Relaxed point defects in AlN (P63mc)

Each is one defect in a periodic cell, named by the atoms that it adds and removes. Nearby atoms may have rearranged, and its site needn't be the most stable one. Unless it was free, the lattice is the bulk crystal's, which may come from another functional.

Al in place of one N atom (Al55N53, charge -2), loosely relaxed in r2SCAN:
108
Lattice="9.2842 0 0 4.6421 8.0403 0 0 0 15.0829" pbc="T T T"
Al 4.638 2.671 0.025
Al 6.189 5.358 0.027
Al 9.28 5.354 0.006
Al 12.371 5.358 0.025
Al 7.731 8.036 0.007
Al 10.828 8.036 0.008
N 1.633 2.726 1.729
N 7.641 2.726 1.734
N 4.636 7.928 1.735
N 4.636 2.663 1.899
N 6.193 5.359 1.901
N 9.278 5.354 1.887
N 12.364 5.359 1.9
N 7.732 8.033 1.888
N 10.825 8.034 1.891
Al 9.284 1.784 2.054
Al 3.062 1.78 2.536
Al 6.214 1.781 2.539
Al 7.751 4.438 2.539
Al 10.811 4.438 2.536
Al 4.639 4.463 2.52
Al 9.28 7.142 2.523
Al 6.174 7.169 2.54
Al 12.388 7.167 2.539
Al 9.279 1.78 4.266
N 3.192 1.776 4.427
N 6.088 1.781 4.434
N 4.641 4.465 4.417
N 7.691 4.549 4.429
N 10.871 4.552 4.426
N 6.24 7.063 4.431
N 9.281 7.143 4.433
N 12.326 7.059 4.434
Al 3.077 3.563 5.025
Al 6.208 3.564 5.029
Al 4.644 6.273 5.029
Al 4.641 0.882 5.057
Al 7.746 6.257 5.058
Al 10.823 6.256 5.057
Al 1.744 0.781 5.159
Al 7.538 0.779 5.164
Al 9.285 3.796 5.158
N 3.101 3.577 6.941
N 6.189 3.577 6.943
N 4.646 6.251 6.943
N 4.645 0.881 6.975
N 7.753 6.262 6.974
N 10.823 6.262 6.975
N 1.62 0.853 7.081
N 7.67 0.854 7.084
N 9.286 3.655 7.08
Al 0.005 0.01 7.523
Al 1.546 2.679 7.521
Al 4.648 2.683 7.545
Al 7.748 2.679 7.523
Al 3.1 5.364 7.545
Al 6.196 5.364 7.546
Al 9.289 5.4 7.625
Al 7.774 8.025 7.626
Al 10.804 8.025 7.627
N 1.559 2.687 9.443
N 4.648 2.681 9.443
N 7.738 2.687 9.444
N 3.099 5.365 9.444
N 6.198 5.365 9.444
N 4.649 8.039 9.443
N 9.29 5.384 9.495
N 7.76 8.034 9.496
N 10.82 8.034 9.497
Al 1.549 0.897 10.024
Al 7.743 0.897 10.023
Al 3.097 3.574 10.037
Al 6.196 3.574 10.038
Al 9.289 3.573 10.024
Al 4.646 6.259 10.038
Al 4.646 0.897 10.067
Al 7.74 6.255 10.067
Al 10.837 6.255 10.067
N 1.549 0.895 11.933
N 4.645 0.891 11.944
N 7.74 0.895 11.933
N 3.1 3.575 11.937
N 6.19 3.575 11.938
N 9.286 3.573 11.933
N 4.644 6.252 11.938
N 7.742 6.255 11.944
N 10.831 6.256 11.944
Al 3.101 1.78 12.546
Al 6.184 1.78 12.547
Al 9.284 1.785 12.547
Al 7.738 4.473 12.548
Al 10.831 4.473 12.546
Al 6.197 7.143 12.547
Al 12.372 7.143 12.547
Al 4.642 4.465 12.573
Al 9.285 7.146 12.574
N 3.114 1.77 14.417
N 6.167 1.77 14.418
N 7.735 4.489 14.419
N 10.829 4.489 14.417
N 6.209 7.132 14.419
N 12.355 7.133 14.419
N 9.283 1.784 14.458
N 4.64 4.464 14.465
N 9.282 7.144 14.464
Al 1.596 2.706 14.995
Al 7.68 2.706 15
Al 4.638 7.974 15.001

Al in place of one N atom (Al55N53, charge -4), loosely relaxed in r2SCAN:
108
Lattice="9.2842 0 0 4.6421 8.0403 0 0 0 15.0829" pbc="T T T"
Al 4.633 2.628 0.036
Al 7.672 8.023 0.032
Al 10.835 8.013 0.031
Al 1.39 2.166 0.098
Al 7.867 2.322 0.067
Al 9.273 5.483 0.058
N 4.628 2.624 1.94
N 3.063 5.263 1.903
N 6.198 5.264 1.899
N 9.273 5.327 1.934
N 10.811 7.985 1.949
N 1.583 2.607 2.003
N 7.67 2.619 1.996
N 4.621 7.859 1.995
N 7.73 7.979 1.953
Al 9.27 1.674 2.362
Al 3.097 1.732 2.534
Al 6.163 1.738 2.532
Al 4.632 4.414 2.487
Al 7.731 4.388 2.497
Al 10.818 4.378 2.49
Al 6.178 7.059 2.493
Al 9.273 7.108 2.53
Al 12.36 7.055 2.496
N 3.103 1.756 4.443
N 6.174 1.759 4.44
N 9.277 1.75 4.382
N 4.637 4.447 4.407
N 7.737 4.448 4.417
N 10.824 4.444 4.415
N 6.199 7.112 4.423
N 9.281 7.125 4.43
N 12.356 7.111 4.425
Al 1.538 0.875 5
Al 4.64 0.873 5.036
Al 7.741 0.874 5.002
Al 9.283 3.536 4.998
Al 3.09 3.556 5.012
Al 6.19 3.558 5.013
Al 4.639 6.242 5.007
Al 7.738 6.233 5.024
Al 10.823 6.229 5.024
N 1.545 0.914 6.907
N 4.643 0.916 6.914
N 7.745 0.914 6.909
N 3.095 3.591 6.915
N 6.194 3.591 6.916
N 9.286 3.593 6.902
N 4.644 6.263 6.912
N 7.737 6.271 6.914
N 10.833 6.271 6.912
Al 3.101 0.028 7.536
Al 6.191 0.029 7.53
Al 9.289 0.018 7.541
Al 4.647 2.703 7.546
Al 7.75 2.708 7.55
Al 10.826 2.706 7.548
Al 6.197 5.384 7.549
Al 9.287 5.388 7.545
Al 12.378 5.384 7.544
N 9.295 0.029 9.402
N 3.114 0.075 9.387
N 6.181 0.079 9.377
N 4.647 2.737 9.414
N 7.762 2.747 9.422
N 10.823 2.741 9.42
N 6.208 5.407 9.42
N 9.29 5.445 9.402
N 12.372 5.408 9.411
Al 1.555 0.938 10.046
Al 7.742 0.938 10.033
Al 10.836 6.357 10.047
Al 4.648 0.959 10.095
Al 3.095 3.618 10.059
Al 6.197 3.614 10.061
Al 9.295 3.666 10.102
Al 4.642 6.282 10.067
Al 7.745 6.35 10.054
N 7.696 0.893 11.833
N 1.604 0.889 11.853
N 3.099 3.634 11.926
N 6.197 3.625 11.927
N 9.302 3.979 11.915
N 4.636 6.206 11.912
N 7.707 6.426 11.914
N 10.881 6.465 11.904
N 4.652 1.016 11.972
Al 10.952 4.717 12.447
Al 7.629 4.672 12.5
Al 3.016 1.849 12.625
Al 6.299 1.846 12.63
Al 4.654 4.471 12.587
Al 9.285 7.265 12.579
Al 6.086 7.213 12.651
Al 12.496 7.244 12.665
Al 9.279 1.327 12.864
Al 9.349 3.448 13.762
N 10.757 4.667 14.314
N 7.819 4.531 14.387
N 3.15 1.755 14.515
N 6.146 1.752 14.538
N 4.631 4.407 14.494
N 6.27 6.978 14.517
N 9.26 7.215 14.488
N 12.318 7.042 14.566
Al 4.679 8.019 15.023
Al 6.23 5.254 15.066
Al 12.33 5.289 15.074

Al in place of one N atom (Al55N53, charge +3, atomic moments summing to 0.4 μB), loosely relaxed in r2SCAN:
108
Lattice="9.2842 0 0 4.6421 8.0403 0 0 0 15.0829" pbc="T T T"
Al 6.17 5.344 0.003
Al 9.167 1.717 1.679
N 7.66 2.702 1.835
N 4.628 7.958 1.837
N 4.636 2.668 1.891
N 6.167 5.341 1.892
N 3.09 5.354 1.888
N 9.246 5.357 1.886
N 7.716 8.003 1.887
N 10.818 8.029 1.892
N 10.794 2.655 1.985
Al 3.179 1.71 2.423
Al 10.813 4.579 2.421
Al 6.181 1.771 2.497
Al 4.634 4.456 2.504
Al 7.709 4.464 2.51
Al 6.176 7.114 2.509
Al 9.272 7.137 2.493
Al 12.364 7.141 2.494
Al 10.428 2.459 3.837
N 2.98 1.806 4.382
N 6.203 1.788 4.396
N 4.618 4.446 4.405
N 10.811 4.378 4.38
N 7.647 4.523 4.406
N 6.194 7.037 4.404
N 9.278 7.143 4.4
N 12.386 7.139 4.391
Al 4.66 0.882 5.048
Al 4.633 6.22 5.048
Al 10.834 6.275 5.047
Al 7.723 0.866 5.054
Al 3.151 3.606 5.117
Al 6.163 3.577 5.051
Al 7.737 6.255 5.054
Al 1.62 0.614 5.213
Al 9.102 3.806 5.203
N 4.64 0.902 6.921
N 7.762 0.908 6.921
N 6.189 3.572 6.933
N 10.837 6.25 6.922
N 4.641 6.254 6.932
N 7.749 6.262 6.94
N 1.563 0.87 7.015
N 3.089 3.57 6.957
N 9.272 3.599 7.006
Al 6.2 0.008 7.563
Al 4.649 2.686 7.588
Al 7.723 2.685 7.603
Al 10.831 2.681 7.6
Al 3.102 5.365 7.587
Al 6.193 5.363 7.573
Al 9.293 5.395 7.621
Al 4.638 8.027 7.606
Al 7.769 8.033 7.622
N 6.198 0.007 9.442
N 6.194 5.364 9.447
N 3.102 0.003 9.479
N 9.281 0 9.472
N 4.643 2.682 9.456
N 7.735 2.679 9.471
N 10.83 2.681 9.47
N 3.095 5.362 9.455
N 9.289 5.366 9.477
Al 1.543 0.894 10.082
Al 4.646 0.896 10.07
Al 7.739 0.895 10.083
Al 3.093 3.573 10.071
Al 6.184 3.578 10.065
Al 9.283 3.57 10.082
Al 4.643 6.247 10.066
Al 7.734 6.252 10.071
Al 10.835 6.256 10.069
N 1.533 0.893 11.998
N 4.633 0.888 11.96
N 7.735 0.892 11.992
N 3.088 3.569 11.972
N 6.182 3.57 11.959
N 9.277 3.559 11.998
N 4.636 6.246 11.96
N 10.823 6.248 11.96
N 7.733 6.251 11.953
Al 3.093 1.78 12.568
Al 6.168 1.782 12.556
Al 9.272 1.778 12.588
Al 4.635 4.46 12.569
Al 7.72 4.473 12.554
Al 10.826 4.466 12.567
Al 6.187 7.126 12.554
Al 9.274 7.14 12.563
Al 12.366 7.129 12.555
N 7.714 4.482 14.45
N 3.082 1.769 14.497
N 6.15 1.768 14.452
N 4.627 4.454 14.477
N 10.814 4.462 14.496
N 6.193 7.114 14.45
N 9.271 7.137 14.468
N 12.346 7.118 14.451
N 9.261 1.77 14.678
Al 1.594 2.705 15.032
Al 7.608 2.737 15.013
Al 4.631 7.895 15.014
Al 4.63 2.673 15.073
Al 3.088 5.348 15.072
Al 9.249 5.362 15.069
Al 7.723 8.003 15.069
Al 10.81 8.023 15.073

Al in place of one N atom (Al55N53, charge +1, atomic moments summing to 0.4 μB), loosely relaxed in r2SCAN:
108
Lattice="9.2842 0 0 4.6421 8.0403 0 0 0 15.0829" pbc="T T T"
Al 1.567 2.688 0.019
Al 4.597 2.659 0.017
Al 6.161 5.338 0.023
Al 9.246 5.346 0.014
Al 12.342 5.323 0.019
Al 7.709 8.005 0.012
Al 9.06 1.649 1.625
N 7.571 2.721 1.748
N 4.599 7.863 1.744
N 4.575 2.648 1.903
N 6.157 5.333 1.905
N 9.244 5.341 1.905
N 12.323 5.307 1.904
N 7.702 8.006 1.904
N 10.809 8.022 1.888
N 10.721 2.608 2.007
Al 6.148 1.773 2.506
Al 4.611 4.443 2.522
Al 7.709 4.444 2.543
Al 6.159 7.122 2.539
Al 9.264 7.132 2.523
Al 12.35 7.107 2.505
Al 3.088 1.718 2.555
Al 10.773 4.489 2.563
Al 9.77 2.069 3.788
N 6.233 1.811 4.401
N 4.634 4.457 4.415
N 7.675 4.561 4.437
N 6.237 7.042 4.435
N 9.315 7.168 4.428
N 12.423 7.165 4.398
N 3.161 1.786 4.452
N 10.881 4.554 4.457
Al 7.801 0.917 4.994
Al 6.194 3.601 5.046
Al 4.665 6.238 5.044
Al 4.717 0.908 5.067
Al 3.11 3.588 5.076
Al 7.774 6.275 5.072
Al 10.883 6.324 5.069
Al 1.732 0.699 5.161
Al 9.231 3.847 5.152
N 7.799 0.931 6.904
N 6.211 3.591 6.942
N 4.666 6.266 6.941
N 1.611 0.879 7.014
N 4.69 0.913 6.957
N 3.112 3.585 6.959
N 9.306 3.641 7.01
N 7.78 6.282 6.968
N 10.87 6.292 6.961
Al 0.035 0.011 7.567
Al 3.16 0.014 7.616
Al 6.249 0.039 7.568
Al 1.568 2.694 7.569
Al 4.668 2.704 7.57
Al 7.765 2.711 7.563
Al 3.125 5.375 7.57
Al 6.22 5.38 7.56
Al 9.326 5.414 7.615
N 6.207 5.373 9.445
N 0.014 0.01 9.456
N 3.119 0.012 9.481
N 6.218 0.019 9.456
N 1.56 2.689 9.462
N 4.655 2.692 9.454
N 7.751 2.689 9.453
N 3.11 5.368 9.454
N 9.306 5.379 9.481
Al 1.556 0.904 10.063
Al 4.658 0.905 10.062
Al 7.758 0.907 10.068
Al 3.104 3.579 10.062
Al 6.198 3.584 10.05
Al 9.296 3.578 10.062
Al 4.654 6.257 10.052
Al 7.749 6.261 10.057
Al 10.849 6.264 10.062
N 6.182 3.57 11.95
N 7.735 6.251 11.937
N 1.526 0.894 11.983
N 4.623 0.884 11.953
N 7.734 0.892 11.981
N 3.086 3.568 11.967
N 9.275 3.554 11.982
N 4.636 6.247 11.951
N 10.814 6.24 11.953
Al 6.156 1.775 12.544
Al 7.722 4.478 12.543
Al 6.193 7.126 12.542
Al 12.353 7.121 12.543
Al 3.082 1.779 12.576
Al 9.268 1.776 12.599
Al 4.633 4.459 12.574
Al 10.82 4.457 12.576
Al 9.269 7.137 12.57
N 6.114 1.756 14.426
N 7.705 4.491 14.425
N 6.198 7.1 14.424
N 12.316 7.089 14.424
N 3.052 1.765 14.489
N 4.615 4.447 14.479
N 10.795 4.435 14.489
N 9.255 7.126 14.471
N 9.225 1.747 14.65
Al 7.563 2.748 14.977
Al 4.616 7.845 14.975
Al 10.795 8.014 15.077

Al in place of one N atom (Al55N53, charge +5, atomic moments summing to 0.4 μB), loosely relaxed in r2SCAN:
108
Lattice="9.2842 0 0 4.6421 8.0403 0 0 0 15.0829" pbc="T T T"
Al 4.636 2.669 0.004
Al 9.28 1.609 1.487
N 4.638 7.909 1.796
N 4.635 2.663 1.909
N 3.123 5.36 1.883
N 6.148 5.361 1.883
N 9.276 5.371 1.889
N 7.708 8.039 1.891
N 10.848 8.039 1.891
N 7.845 2.683 2.014
N 10.707 2.687 2.016
Al 7.678 4.584 2.388
Al 10.878 4.586 2.389
Al 3.096 1.76 2.509
Al 6.179 1.76 2.509
Al 4.637 4.446 2.51
Al 6.181 7.141 2.48
Al 12.38 7.141 2.479
Al 9.28 7.182 2.473
Al 9.277 3.02 3.425
N 3.08 1.772 4.398
N 6.196 1.773 4.398
N 4.64 4.441 4.408
N 7.844 4.356 4.352
N 10.722 4.357 4.353
N 6.174 7.122 4.389
N 9.281 7.136 4.381
N 12.392 7.123 4.388
Al 7.733 6.301 5.026
Al 10.834 6.304 5.029
Al 1.742 0.759 5.141
Al 7.546 0.765 5.139
Al 4.642 0.879 5.056
Al 3.105 3.538 5.059
Al 6.178 3.538 5.059
Al 4.642 6.214 5.064
Al 9.282 4.192 5.516
N 1.54 0.878 6.947
N 4.646 0.874 6.926
N 7.752 0.879 6.945
N 3.084 3.554 6.921
N 6.208 3.553 6.922
N 4.646 6.236 6.932
N 7.766 6.204 6.903
N 10.811 6.208 6.905
N 9.289 3.579 7.15
Al 1.583 2.658 7.638
Al 4.648 2.672 7.579
Al 7.714 2.659 7.639
Al 3.109 5.334 7.582
Al 6.187 5.333 7.583
Al 4.648 8.005 7.604
Al 7.76 8.02 7.599
Al 10.822 8.022 7.599
Al 9.292 5.417 7.746
N 4.65 2.671 9.447
N 3.094 5.349 9.449
N 6.205 5.349 9.449
N 1.564 2.659 9.493
N 7.736 2.66 9.493
N 4.65 8.03 9.466
N 7.741 8.021 9.457
N 10.843 8.022 9.458
N 9.292 5.361 9.552
Al 1.55 0.876 10.09
Al 4.648 0.886 10.068
Al 7.745 0.877 10.09
Al 9.29 3.543 10.1
Al 3.107 3.562 10.081
Al 6.189 3.562 10.081
Al 4.647 6.234 10.062
Al 7.727 6.244 10.106
Al 10.852 6.244 10.105
N 1.549 0.877 12
N 4.645 0.882 11.965
N 7.742 0.878 12
N 9.287 3.543 12.019
N 3.097 3.564 11.977
N 6.193 3.564 11.977
N 4.645 6.238 11.959
N 7.744 6.24 11.978
N 10.83 6.24 11.978
Al 6.199 7.115 12.547
Al 12.371 7.115 12.547
Al 3.105 1.776 12.561
Al 6.18 1.776 12.56
Al 9.285 1.756 12.556
Al 4.642 4.453 12.567
Al 7.732 4.461 12.56
Al 10.837 4.461 12.56
Al 9.285 7.137 12.57
N 6.221 7.098 14.442
N 12.342 7.1 14.442
N 3.093 1.776 14.496
N 6.182 1.776 14.495
N 4.639 4.447 14.481
N 7.735 4.472 14.496
N 10.825 4.473 14.496
N 9.28 7.148 14.483
N 9.282 1.74 14.663
Al 1.617 2.726 14.988
Al 7.655 2.726 14.987
Al 4.639 7.821 14.954
Al 3.104 5.34 15.058
Al 6.169 5.339 15.058
Al 9.278 5.377 15.052
Al 7.732 8.019 15.07
Al 10.825 8.02 15.07

Al in place of one N atom (Al55N53, charge -1, atomic moments summing to 0.5 μB), loosely relaxed in r2SCAN:
108
Lattice="9.2842 0 0 4.6421 8.0403 0 0 0 15.0829" pbc="T T T"
Al 4.632 2.664 0.019
Al 9.274 5.348 0.004
Al 6.183 5.35 0.021
Al 12.364 5.351 0.02
Al 7.727 8.028 0.003
Al 10.822 8.028 0
N 1.634 2.722 1.729
N 7.63 2.714 1.735
N 4.624 7.917 1.732
N 4.627 2.653 1.903
N 6.184 5.348 1.899
N 9.271 5.346 1.892
N 12.354 5.347 1.902
N 7.723 8.027 1.891
N 10.82 8.028 1.889
Al 9.28 1.774 1.954
Al 3.056 1.771 2.527
Al 6.198 1.775 2.516
Al 7.741 4.433 2.53
Al 10.802 4.432 2.531
Al 4.631 4.454 2.513
Al 9.274 7.136 2.514
Al 12.378 7.148 2.514
Al 6.167 7.154 2.525
Al 9.33 1.838 4.182
N 3.146 1.771 4.44
N 6.149 1.776 4.425
N 4.629 4.453 4.415
N 10.856 4.533 4.44
N 7.673 4.559 4.425
N 6.231 7.049 4.422
N 9.287 7.15 4.427
N 12.349 7.101 4.421
Al 3.078 3.566 5.039
Al 6.199 3.574 5.031
Al 4.646 6.255 5.028
Al 4.652 0.89 5.053
Al 7.749 6.265 5.054
Al 10.833 6.268 5.053
Al 1.702 0.726 5.17
Al 7.605 0.796 5.184
Al 9.234 3.818 5.171
N 3.102 3.579 6.944
N 6.198 3.581 6.939
N 4.651 6.258 6.938
N 4.655 0.891 6.964
N 7.76 6.272 6.967
N 10.834 6.273 6.965
N 1.615 0.866 7.062
N 7.697 0.872 7.064
N 9.293 3.656 7.067
Al 0.015 0.008 7.551
Al 1.555 2.689 7.553
Al 4.653 2.691 7.554
Al 7.752 2.693 7.551
Al 3.106 5.369 7.553
Al 6.202 5.37 7.551
Al 9.299 5.409 7.628
Al 7.78 8.038 7.626
Al 10.818 8.038 7.624
N 4.652 2.686 9.445
N 3.102 5.369 9.445
N 6.203 5.37 9.444
N 0.011 0.001 9.453
N 3.121 0.001 9.492
N 6.188 0.002 9.49
N 1.56 2.69 9.454
N 7.743 2.691 9.452
N 9.296 5.388 9.493
Al 1.553 0.899 10.041
Al 7.748 0.901 10.042
Al 3.102 3.579 10.047
Al 6.197 3.579 10.047
Al 9.291 3.579 10.041
Al 4.65 6.258 10.048
Al 4.651 0.902 10.071
Al 7.743 6.259 10.071
Al 10.842 6.26 10.072
N 1.548 0.895 11.947
N 4.645 0.888 11.946
N 7.742 0.896 11.948
N 3.099 3.574 11.943
N 6.19 3.575 11.944
N 9.286 3.572 11.947
N 4.644 6.251 11.945
N 7.742 6.256 11.946
N 10.83 6.257 11.946
Al 3.104 1.779 12.548
Al 6.18 1.78 12.549
Al 7.736 4.475 12.55
Al 10.831 4.476 12.548
Al 6.198 7.139 12.549
Al 12.37 7.139 12.548
Al 9.284 1.785 12.561
Al 4.641 4.463 12.575
Al 9.283 7.145 12.575
N 3.112 1.762 14.42
N 6.16 1.764 14.422
N 7.73 4.485 14.423
N 10.823 4.486 14.42
N 6.205 7.124 14.422
N 12.348 7.125 14.421
N 9.279 1.779 14.493
N 4.634 4.457 14.471
N 9.277 7.137 14.468
Al 1.606 2.708 14.988
Al 7.663 2.708 14.993
Al 4.633 7.953 14.992

Al in place of one N atom (Al55N53, charge -3, atomic moments summing to 0.3 μB), loosely relaxed in r2SCAN:
108
Lattice="9.2842 0 0 4.6421 8.0403 0 0 0 15.0829" pbc="T T T"
Al 4.634 2.628 0.038
Al 6.226 5.26 0.001
Al 12.33 5.284 0.001
Al 7.696 8.008 0.03
Al 10.836 8.009 0.027
Al 1.43 2.185 0.088
Al 7.832 2.313 0.054
Al 9.271 5.491 0.063
N 4.631 2.63 1.938
N 3.066 5.271 1.904
N 6.197 5.272 1.905
N 9.275 5.331 1.933
N 7.732 7.985 1.944
N 10.813 7.99 1.94
N 1.584 2.617 1.985
N 7.678 2.628 1.975
N 4.625 7.876 1.975
Al 9.273 1.684 2.375
Al 3.1 1.738 2.534
Al 6.169 1.743 2.53
Al 4.633 4.418 2.496
Al 7.732 4.396 2.503
Al 10.821 4.388 2.499
Al 6.18 7.068 2.497
Al 9.276 7.115 2.533
Al 12.364 7.065 2.497
N 3.1 1.76 4.439
N 6.178 1.762 4.436
N 9.278 1.753 4.382
N 4.637 4.448 4.412
N 7.738 4.448 4.419
N 10.823 4.446 4.418
N 6.197 7.115 4.422
N 9.281 7.127 4.431
N 12.36 7.114 4.423
Al 1.538 0.877 5.006
Al 4.641 0.877 5.037
Al 7.742 0.876 5.006
Al 9.283 3.538 5.005
Al 3.091 3.558 5.021
Al 6.19 3.559 5.02
Al 4.639 6.242 5.014
Al 7.737 6.234 5.028
Al 10.826 6.232 5.028
N 1.545 0.914 6.913
N 4.644 0.917 6.915
N 7.744 0.914 6.913
N 3.095 3.591 6.922
N 6.194 3.591 6.922
N 9.286 3.593 6.909
N 4.644 6.264 6.916
N 7.737 6.271 6.919
N 10.834 6.271 6.918
Al 3.102 0.028 7.534
Al 6.19 0.029 7.53
Al 9.289 0.017 7.541
Al 4.647 2.703 7.546
Al 7.75 2.707 7.549
Al 10.828 2.706 7.549
Al 6.196 5.384 7.55
Al 9.288 5.387 7.545
Al 12.38 5.384 7.547
N 9.293 0.029 9.406
N 3.115 0.069 9.39
N 6.183 0.076 9.383
N 4.649 2.737 9.419
N 7.761 2.743 9.426
N 10.826 2.739 9.425
N 6.206 5.407 9.425
N 9.292 5.44 9.408
N 12.376 5.408 9.42
Al 1.554 0.935 10.039
Al 7.742 0.936 10.032
Al 7.742 6.343 10.047
Al 10.838 6.352 10.037
Al 4.647 0.957 10.082
Al 3.098 3.616 10.053
Al 6.197 3.614 10.055
Al 9.294 3.658 10.093
Al 4.645 6.286 10.068
N 7.694 0.896 11.843
N 1.597 0.891 11.854
N 3.099 3.632 11.929
N 6.194 3.625 11.932
N 9.299 3.958 11.917
N 4.641 6.22 11.927
N 7.705 6.416 11.916
N 10.876 6.448 11.902
N 4.643 1.007 11.961
Al 7.636 4.662 12.489
Al 10.946 4.702 12.452
Al 3.015 1.843 12.619
Al 6.276 1.838 12.616
Al 4.647 4.473 12.584
Al 6.103 7.218 12.648
Al 9.282 7.256 12.572
Al 12.473 7.237 12.653
Al 9.279 1.334 12.856
Al 9.344 3.445 13.755
N 10.746 4.638 14.34
N 7.819 4.523 14.396
N 3.158 1.739 14.513
N 6.132 1.745 14.517
N 4.634 4.408 14.488
N 6.266 6.991 14.521
N 12.316 7.034 14.549
N 9.269 7.207 14.476
Al 4.658 8.026 15.023
